Relaxed structures from a DFT study of Se on Ir's site at the coherent twin boundary on (111) in Ir (Fm-3m)

They can include metastable forms and reference structures, such as a clean host or a free molecule. Learned potentials proposed many of the starting structures, and made any amorphous part.

A guest at one site (Ir191Se), relaxed in r2SCAN:
192
Lattice="8.1569 -4.7094 0 0 9.4187 0 0 0 35.5277" pbc="T T T"
Ir 4.078 -2.355 -0.003
Ir 6.784 -2.332 -0.003
Se 0 0 -0.003
Ir 2.745 0 -0.003
Ir 5.438 0 -0.003
Ir 6.784 2.332 -0.003
Ir 1.373 2.377 -0.003
Ir 4.078 2.355 -0.003
Ir 0 4.709 -0.003
Ir 2.719 4.709 -0.003
Ir 5.412 4.709 -0.003
Ir 1.373 7.041 -0.003
Ir 5.452 -3.148 2.211
Ir 4.081 -0.785 2.223
Ir 6.796 -0.783 2.223
Ir 2.705 1.562 2.211
Ir 5.437 1.568 2.223
Ir 1.361 3.927 2.223
Ir 4.076 3.925 2.223
Ir 0 6.295 2.211
Ir 2.72 6.277 2.223
Ir 1.378 -0.796 2.253
Ir 0 1.591 2.253
Ir 6.779 3.914 2.253
Ir 6.797 -3.924 4.449
Ir 5.441 -1.57 4.443
Ir 1.36 0.785 4.449
Ir 4.077 0.783 4.443
Ir 6.796 0.788 4.443
Ir 2.716 3.139 4.443
Ir 1.361 5.497 4.443
Ir 4.08 5.492 4.443
Ir 0 7.848 4.449
Ir 2.728 -1.575 4.461
Ir 5.429 3.134 4.461
Ir 0 3.15 4.461
Ir 4.077 -2.354 6.65
Ir 4.079 2.355 6.65
Ir 0 4.708 6.65
Ir 6.797 -2.356 6.659
Ir 0 0 6.655
Ir 2.718 0.001 6.659
Ir 5.438 0 6.656
Ir 1.36 2.353 6.659
Ir 6.799 2.355 6.659
Ir 2.719 4.709 6.656
Ir 5.439 4.711 6.659
Ir 1.358 7.064 6.659
Ir 5.438 -3.139 8.882
Ir 1.359 -0.785 8.884
Ir 4.079 -0.786 8.884
Ir 6.798 -0.784 8.884
Ir 0 1.569 8.884
Ir 2.719 1.57 8.882
Ir 5.437 1.57 8.884
Ir 1.359 3.925 8.884
Ir 4.078 3.923 8.884
Ir 6.798 3.925 8.884
Ir 0 6.279 8.882
Ir 2.72 6.279 8.884
Ir 4.079 -2.355 11.111
Ir 6.798 -2.354 11.112
Ir 0 0 11.112
Ir 2.719 -0.001 11.112
Ir 5.438 0 11.111
Ir 1.359 2.355 11.112
Ir 4.078 2.355 11.111
Ir 6.797 2.355 11.112
Ir 0 4.709 11.111
Ir 2.719 4.709 11.111
Ir 5.438 4.709 11.112
Ir 1.36 7.064 11.112
Ir 6.798 -3.925 13.319
Ir 2.719 -1.57 13.32
Ir 5.437 -1.57 13.319
Ir 1.359 0.785 13.319
Ir 4.079 0.785 13.319
Ir 6.797 0.784 13.319
Ir 0 3.14 13.32
Ir 2.72 3.14 13.319
Ir 5.438 3.139 13.32
Ir 1.359 5.494 13.319
Ir 4.078 5.495 13.319
Ir 0 7.849 13.319
Ir 5.438 -3.14 15.541
Ir 1.36 -0.785 15.541
Ir 4.078 -0.785 15.542
Ir 6.798 -0.785 15.542
Ir 0 1.57 15.541
Ir 2.719 1.57 15.541
Ir 5.438 1.57 15.542
Ir 1.359 3.925 15.542
Ir 4.079 3.924 15.542
Ir 6.797 3.924 15.541
Ir 0 6.28 15.541
Ir 2.719 6.279 15.542
Ir 4.078 -2.355 17.76
Ir 6.797 -2.355 17.76
Ir 0 0 17.76
Ir 2.719 0 17.76
Ir 5.438 0 17.76
Ir 1.36 2.355 17.76
Ir 4.078 2.355 17.76
Ir 6.797 2.355 17.76
Ir 0 4.709 17.76
Ir 2.719 4.709 17.76
Ir 5.438 4.709 17.76
Ir 1.36 7.064 17.76
Ir 6.797 -3.924 19.979
Ir 2.719 -1.57 19.979
Ir 5.438 -1.57 19.979
Ir 1.36 0.785 19.979
Ir 4.078 0.785 19.979
Ir 6.798 0.785 19.979
Ir 0 3.139 19.979
Ir 2.719 3.139 19.979
Ir 5.438 3.14 19.979
Ir 1.359 5.494 19.979
Ir 4.079 5.495 19.979
Ir 0 7.849 19.979
Ir 5.438 -3.139 22.2
Ir 1.359 -0.785 22.202
Ir 4.079 -0.785 22.202
Ir 6.797 -0.784 22.202
Ir 0 1.57 22.202
Ir 2.719 1.57 22.2
Ir 5.437 1.57 22.202
Ir 1.359 3.925 22.202
Ir 4.078 3.924 22.202
Ir 6.798 3.925 22.202
Ir 0 6.279 22.2
Ir 2.72 6.279 22.202
Ir 4.078 -2.355 24.41
Ir 6.797 -2.355 24.408
Ir 0 0 24.409
Ir 2.719 0.001 24.408
Ir 5.438 0 24.41
Ir 1.36 2.355 24.408
Ir 4.079 2.355 24.41
Ir 6.798 2.354 24.408
Ir 0 4.709 24.41
Ir 2.719 4.709 24.41
Ir 5.438 4.71 24.408
Ir 1.359 7.064 24.408
Ir 6.798 -3.925 26.637
Ir 2.719 -1.57 26.639
Ir 5.437 -1.57 26.636
Ir 1.359 0.785 26.637
Ir 4.079 0.786 26.636
Ir 6.798 0.784 26.636
Ir 0 3.14 26.639
Ir 2.72 3.14 26.636
Ir 5.438 3.139 26.639
Ir 1.359 5.493 26.636
Ir 4.078 5.495 26.636
Ir 0 7.849 26.637
Ir 4.079 -2.355 28.871
Ir 6.799 -2.355 28.862
Ir 0 0 28.866
Ir 2.718 -0.001 28.862
Ir 5.438 0 28.865
Ir 1.358 2.355 28.862
Ir 4.077 2.354 28.871
Ir 6.797 2.356 28.862
Ir 0 4.711 28.871
Ir 2.719 4.709 28.865
Ir 5.439 4.708 28.862
Ir 1.36 7.065 28.862
Ir 5.429 -3.134 31.059
Ir 1.36 -0.785 31.071
Ir 4.077 -0.783 31.077
Ir 6.796 -0.788 31.077
Ir 0 1.571 31.071
Ir 2.728 1.575 31.059
Ir 5.441 1.57 31.077
Ir 1.361 3.922 31.077
Ir 4.08 3.927 31.077
Ir 6.797 3.924 31.071
Ir 0 6.268 31.059
Ir 2.716 6.28 31.077
Ir 6.779 -3.914 33.268
Ir 2.705 -1.562 33.31
Ir 5.437 -1.568 33.298
Ir 1.378 0.796 33.268
Ir 4.081 0.785 33.298
Ir 6.796 0.783 33.298
Ir 0 3.124 33.31
Ir 2.72 3.142 33.298
Ir 5.452 3.148 33.31
Ir 1.361 5.492 33.298
Ir 4.076 5.494 33.298
Ir 0 7.828 33.268
